Relaxed structures from a DFT study of Cl on O's site next to interstitial O in Al2O3 (R-3c)

They can include metastable forms and reference structures, such as a clean host or a free molecule. Learned potentials proposed many of the starting structures, and made any amorphous part.

A periodic cell (Al76ClO114, charge +1), relaxed in r2SCAN:
191
Lattice="4.7594 10.9914 -4.332 7.1392 -9.6175 -4.332 -11.8986 -1.3739 -4.332" pbc="T T T"
O -0.721 -1.488 -11.904
O 1.633 0.098 -11.931
O -0.919 1.381 -11.902
Al -0.002 0.004 -11.07
Al 0.002 -2.734 -10.59
Al -2.382 1.376 -10.569
Al 2.376 1.384 -10.592
O -1.663 -5.369 -9.761
O 0.927 -4.099 -9.753
O -1.65 -2.852 -9.754
O 3.113 -2.854 -9.752
O 0.735 -1.253 -9.753
O 3.315 0.013 -9.764
O 0.731 1.268 -9.752
O 5.511 1.273 -9.754
O 3.114 2.877 -9.758
O -3.844 -4.118 -9.743
O -4.038 -1.266 -9.742
O 5.497 -1.256 -9.747
O -1.456 0.002 -9.742
O -4.035 1.257 -9.73
O -1.653 2.854 -9.73
O -3.837 4.116 -9.73
O 0.904 4.127 -9.738
O -1.661 5.371 -9.738
Al -4.764 -5.486 -8.897
Al -0.004 -5.427 -8.91
Al -2.379 -1.374 -8.918
Al 2.387 -1.361 -8.92
Al 7.141 -1.396 -8.889
Al -4.761 2.748 -8.899
Al -0.005 2.745 -8.9
Al 4.765 2.778 -8.909
Al -2.392 6.839 -8.895
Al -4.77 -8.232 -8.414
Al -0.356 -8.069 -8.437
Al -2.387 -4.119 -8.425
Al 2.386 -4.102 -8.421
Al -4.763 -0.018 -8.425
Al 0.006 0.003 -8.427
Al 4.763 0.006 -8.429
Al 9.533 -0.004 -8.39
Al -2.385 4.106 -8.407
Al 2.379 4.127 -8.405
Al -4.756 8.225 -8.422
O -0.988 -9.62 -7.613
O -3.12 -8.342 -7.584
O -5.498 -6.756 -7.573
O -0.882 -6.617 -7.588
O -3.338 -5.471 -7.573
O 1.447 -5.445 -7.568
O -5.509 -4.234 -7.585
O -0.732 -4.19 -7.588
O 4.035 -4.224 -7.588
O -3.103 -2.641 -7.591
O 1.659 -2.62 -7.592
O 6.41 -2.635 -7.583
O -5.708 -1.422 -7.597
O -0.913 -1.373 -7.591
O 3.842 -1.367 -7.593
O 8.599 -1.376 -7.569
O -3.116 -0.124 -7.577
O 1.656 -0.105 -7.596
O 6.414 -0.106 -7.584
O -5.51 1.476 -7.578
O -0.726 1.483 -7.581
O 4.034 1.491 -7.594
O 8.798 1.48 -7.559
O -3.313 2.735 -7.563
O 1.458 2.748 -7.584
O 6.215 2.746 -7.561
O -5.497 4.002 -7.575
O -0.735 4.002 -7.573
O 4.019 4.009 -7.562
O -7.866 5.614 -7.581
O -3.114 5.601 -7.574
O 1.642 5.601 -7.57
O -0.93 6.843 -7.575
O -5.676 6.866 -7.583
O -3.095 8.142 -7.593
O 8.795 4.012 -7.549
O 0.976 -7.913 -7.331
Al -7.215 1.46 -6.897
Al 4.757 -2.743 -6.756
Al 2.383 1.374 -6.757
Al -2.356 9.632 -6.754
Al -7.142 -6.872 -6.725
Al -2.455 -6.833 -6.699
Al 2.386 -6.787 -6.677
Al -4.739 -2.777 -6.749
Al 0.021 -2.737 -6.748
Al 9.522 -2.736 -6.739
Al -2.371 1.363 -6.74
Al 7.142 1.374 -6.733
Al -4.762 5.489 -6.738
Al -0.006 5.48 -6.732
Al 4.76 5.497 -6.743
Al -7.244 -1.623 -6.403
Al -4.789 -5.495 -6.251
Al 4.779 -5.49 -6.252
Al -2.326 -1.395 -6.291
Al 2.384 -1.377 -6.274
Al 7.14 -1.377 -6.255
Al 0.005 2.744 -6.258
Al -9.574 2.792 -6.283
Al 4.757 2.754 -6.266
Al 2.375 6.851 -6.254
Al -0.025 -5.462 -6.231
Al -4.772 2.735 -6.235
Al -2.378 6.875 -6.25
Al 7.142 6.852 -6.25
Al 2.455 -9.679 -6.093
O -8.81 -1.519 -5.45
O -8.671 1.368 -5.472
O 5.685 -6.87 -5.406
O -1.672 -5.593 -5.395
O 3.13 -5.595 -5.401
O 7.856 -5.598 -5.411
O -8.795 -4.022 -5.418
O -4.036 -4.03 -5.405
O 0.735 -3.996 -5.415
O 5.493 -4.008 -5.419
O -6.223 -2.802 -5.437
O -1.442 -2.753 -5.415
O 3.3 -2.761 -5.434
O -3.957 -1.562 -5.426
O 0.743 -1.486 -5.427
O 5.482 -1.49 -5.433
O -1.619 0.105 -5.434
O 3.106 0.111 -5.44
O -3.78 1.351 -5.409
O 0.927 1.371 -5.421
O 5.679 1.375 -5.417
O -1.633 2.648 -5.402
O 3.109 2.636 -5.416
O -6.486 2.661 -5.447
O -4.043 4.223 -5.404
O 0.724 4.232 -5.419
O 5.485 4.231 -5.405
O -1.461 5.497 -5.41
O 3.3 5.5 -5.423
O 0.726 6.752 -5.412
O 5.49 6.759 -5.409
O 3.126 8.332 -5.407
O 0.972 9.579 -5.372
O 3.113 -8.126 -5.331
O 0.914 -6.761 -5.288
Cl -6.327 0.022 -5.331
Al -2.376 -4.119 -4.564
Al 2.38 -4.122 -4.569
Al -9.577 -0.057 -4.586
Al 0.018 -0.017 -4.583
Al 4.753 0 -4.645
Al -2.384 4.136 -4.567
Al 2.367 4.131 -4.601
Al 4.766 8.241 -4.566
Al 4.777 -8.241 -4.544
Al -4.349 -0.14 -4.465
Al -4.754 -2.816 -4.071
Al 0.005 -2.765 -4.104
Al 4.752 -2.783 -4.122
Al -2.291 1.432 -4.076
Al 2.362 1.375 -4.109
Al -0.007 5.496 -4.09
Al 4.763 5.525 -4.11
Al 2.383 -6.863 -4.038
O -0.917 -4.129 -3.252
O 1.641 -2.881 -3.256
O 3.96 -1.322 -3.313
O 1.462 -0.002 -3.258
O 4.02 1.246 -3.271
O 1.646 2.871 -3.261
O 3.794 4.171 -3.292
O 1.636 5.4 -3.253
O 1.665 -5.376 -3.212
O 3.839 -4.13 -3.247
O -3.092 -2.879 -3.238
O -5.395 -1.319 -3.205
O -0.679 -1.282 -3.243
O -3.064 -0.057 -3.234
O -4.918 1.067 -3.2
O -0.687 1.27 -3.245
O -3.088 2.885 -3.228
O -0.913 4.128 -3.242
Al -2.289 -1.437 -2.373
Al 2.304 -1.412 -2.42
Al 0.007 2.756 -2.402
Al -0.002 0.006 -1.925
O 0.915 -1.382 -1.087
O -1.626 -0.123 -1.05
O 0.716 1.485 -1.087

A periodic cell (Al76ClO114, charge -1), relaxed in r2SCAN:
191
Lattice="4.7594 10.9914 -4.332 7.1392 -9.6175 -4.332 -11.8986 -1.3739 -4.332" pbc="T T T"
O -0.751 -1.463 -11.914
O 1.642 0.1 -11.915
O -0.921 1.363 -11.931
Al -0.009 0.011 -11.071
Al 0.005 -2.692 -10.576
Al 2.373 1.342 -10.581
Al -2.363 1.382 -10.609
O -3.614 3.98 -9.95
O -1.586 -5.397 -9.791
O -4.029 -1.259 -9.756
O -1.464 0.004 -9.753
O -4.021 1.257 -9.776
O -1.577 2.812 -9.754
O -1.63 5.394 -9.752
O -3.805 -4.135 -9.747
O -1.655 -2.852 -9.747
O 3.125 -2.843 -9.725
O 5.483 -1.273 -9.745
O 0.73 -1.21 -9.745
O 3.302 -0.008 -9.74
O 0.733 1.269 -9.736
O 5.468 1.266 -9.749
O 3.053 2.846 -9.72
O 0.84 4.153 -9.687
O 0.875 -3.869 -9.547
Al 0.232 -5.525 -9.41
Al -4.703 2.789 -9.018
Al -4.733 -5.496 -8.92
Al -2.383 -1.372 -8.913
Al 2.382 -1.376 -8.895
Al 7.128 -1.379 -8.903
Al -0.003 2.725 -8.871
Al 4.744 2.764 -8.907
Al -2.38 6.846 -8.893
Al -2.347 4.101 -8.482
O -5.171 4.541 -8.538
Al -4.767 -8.264 -8.445
Al -2.305 -4.127 -8.396
Al 2.367 -4.072 -8.437
Al -4.759 0.015 -8.44
Al 0.007 0.006 -8.424
Al 4.756 0.008 -8.413
Al 9.495 0.008 -8.423
Al 2.378 4.145 -8.354
Al -4.772 8.217 -8.417
O -0.931 -9.71 -7.589
O -3.153 -8.387 -7.552
O -5.455 -6.761 -7.605
Cl -0.806 -6.848 -7.646
O -3.314 -5.494 -7.564
O 1.459 -5.502 -7.632
O -5.472 -4.224 -7.595
O 4.027 -4.232 -7.579
O -3.097 -2.629 -7.59
O 6.412 -2.636 -7.579
O -5.669 -1.387 -7.61
O -0.923 -1.351 -7.585
O 3.853 -1.355 -7.569
O 8.588 -1.373 -7.578
O -3.116 -0.098 -7.589
O 1.656 -0.09 -7.58
O 6.407 -0.108 -7.585
O -5.494 1.523 -7.611
O -0.732 1.481 -7.567
O 4.029 1.495 -7.58
O 8.781 1.484 -7.593
O -3.35 2.776 -7.595
O 1.452 2.754 -7.563
O 6.215 2.756 -7.595
O -0.74 3.995 -7.563
O 4.028 4.016 -7.577
O 8.822 3.984 -7.648
O -7.882 5.639 -7.599
O -3.06 5.59 -7.582
O 1.618 5.61 -7.563
O -5.711 6.891 -7.563
O -0.919 6.862 -7.574
O -3.115 8.107 -7.581
O 1.679 -2.591 -7.527
O -0.769 -4.175 -7.441
Al -7.105 -6.863 -6.85
Al -4.808 5.38 -6.921
Al 2.357 -6.863 -6.757
Al -4.736 -2.74 -6.757
Al -7.144 1.33 -6.788
Al 7.138 1.377 -6.755
Al 0.01 -2.699 -6.727
Al 4.758 -2.746 -6.742
Al 9.527 -2.748 -6.747
Al -2.391 1.386 -6.749
Al 2.379 1.375 -6.733
O -6.081 3.981 -6.694
Al -0.021 5.489 -6.726
Al 4.716 5.533 -6.726
Al -2.376 9.557 -6.716
Al -2.639 -6.902 -6.586
Al 4.742 -5.485 -6.257
Al -4.802 -5.44 -6.258
Al -7.149 -1.462 -6.289
Al -2.362 -1.371 -6.265
Al 7.155 -1.381 -6.255
Al -9.51 2.709 -6.28
Al 4.755 2.759 -6.258
Al 2.361 6.866 -6.25
Al 2.367 -9.624 -6.249
Al 0.032 -5.346 -6.203
Al 2.389 -1.375 -6.241
Al -4.792 2.689 -6.211
Al -0.008 2.749 -6.237
Al -2.41 6.838 -6.247
Al 7.065 6.714 -5.925
O 5.271 6.921 -5.621
O -6.346 -0.068 -5.451
O -8.608 1.259 -5.461
O 3.09 -8.13 -5.434
O 5.684 -6.867 -5.432
O 0.899 -6.837 -5.422
O -1.685 -5.62 -5.382
O 3.092 -5.596 -5.409
O 7.894 -5.621 -5.415
O -8.808 -4.062 -5.39
O -4.022 -4.005 -5.419
O 0.769 -3.963 -5.365
O 5.521 -4.011 -5.438
O -6.211 -2.792 -5.425
O -1.456 -2.709 -5.385
O 3.329 -2.737 -5.415
O -8.792 -1.535 -5.42
O -4.007 -1.514 -5.428
O 0.724 -1.452 -5.42
O 5.507 -1.483 -5.419
O -1.649 0.117 -5.418
O 3.113 0.112 -5.413
O -3.826 1.342 -5.419
O 0.918 1.376 -5.409
O 5.684 1.38 -5.425
O -1.666 2.636 -5.416
O 3.104 2.629 -5.419
O -4.032 4.227 -5.424
O 0.721 4.228 -5.404
O 5.47 4.228 -5.421
O -1.459 5.49 -5.404
O 3.267 5.488 -5.429
O 0.715 6.757 -5.404
O 3.049 8.381 -5.413
O 0.896 9.626 -5.41
O -6.388 2.31 -5.298
Al 4.744 -8.244 -4.597
Al -2.379 -4.102 -4.573
Al -9.551 -0.055 -4.589
Al -4.682 -0.066 -4.572
Al -0.001 0.002 -4.572
Al 4.769 -0.004 -4.59
Al -2.401 4.128 -4.574
Al 2.392 4.131 -4.582
Al 4.702 8.267 -4.589
Al 2.412 -4.087 -4.46
Al -7.026 1.023 -4.198
Al 2.377 -6.847 -4.095
Al -4.768 -2.779 -4.091
Al 4.775 -2.75 -4.109
Al 0.007 -2.74 -4.07
Al -2.373 1.375 -4.093
Al 2.375 1.363 -4.09
Al -0.001 5.491 -4.084
Al 4.878 5.508 -3.988
O -0.976 -4.125 -3.299
O 3.9 -4.115 -3.306
O 1.653 -2.82 -3.288
O 4.035 -1.282 -3.25
O -3.285 -0.019 -3.26
O 4.039 1.23 -3.269
O -0.732 1.263 -3.254
O 1.636 2.845 -3.256
O -3.12 2.851 -3.252
O -0.929 4.117 -3.252
O 3.813 4.075 -3.265
O 1.66 -5.389 -3.189
O -3.131 -2.858 -3.244
O -5.486 -1.297 -3.245
O -0.733 -1.258 -3.236
O 1.458 -0.002 -3.242
O -5.467 1.184 -3.235
O 1.648 5.376 -3.244
Al -2.388 -1.383 -2.405
Al 2.364 -1.427 -2.41
Al -0.009 2.748 -2.42
Al -0.006 -0.01 -1.931
O 0.91 -1.36 -1.071
O -1.665 -0.105 -1.094
O 0.713 1.474 -1.087
